Relaxed crystal structures

GeSe2 (P-3m1), relaxed in vdW-DF3-opt2:
{"group": "P-3m1", "cell": {"a": 3.623, "c": 5.987}, "sites": [["Ge", "1a", 0, 0, 0], ["Se", "2d", "1/3", "2/3", 0.2544]]}

GeTe2 (P-3m1), relaxed in vdW-DF3-opt2:
{"group": "P-3m1", "cell": {"a": 4.194, "c": 5.444}, "sites": [["Ge", "1a", 0, 0, 0], ["Te", "2d", "1/3", "2/3", 0.3006]]}

PbTe2 (P-3m1), relaxed in vdW-DF3-opt2:
{"group": "P-3m1", "cell": {"a": 4.633, "c": 5.336}, "sites": [["Pb", "1a", 0, 0, 0], ["Te", "2d", "1/3", "2/3", 0.3231]]}

LaTe2 (P-3m1), relaxed in vdW-DF3-opt2:
{"group": "P-3m1", "cell": {"a": 4.695, "c": 6.113}, "sites": [["La", "1a", 0, 0, 0], ["Te", "2d", "1/3", "2/3", 0.2748]]}

ScTe2 (P-3m1), relaxed in vdW-DF3-opt2:
{"group": "P-3m1", "cell": {"a": 3.933, "c": 6.546}, "sites": [["Sc", "1a", 0, 0, 0], ["Te", "2d", "1/3", "2/3", 0.2719]]}

PbSe2 (P-3m1), relaxed in vdW-DF3-opt2:
{"group": "P-3m1", "cell": {"a": 4.25, "c": 5.04}, "sites": [["Pb", "1a", 0, 0, 0], ["Se", "2d", "1/3", "2/3", 0.3273]]}

MgTe2 (P-3m1), relaxed in vdW-DF3-opt2:
{"group": "P-3m1", "cell": {"a": 4.366, "c": 5.24}, "sites": [["Mg", "1a", 0, 0, 0], ["Te", "2d", "1/3", "2/3", 0.2797]]}
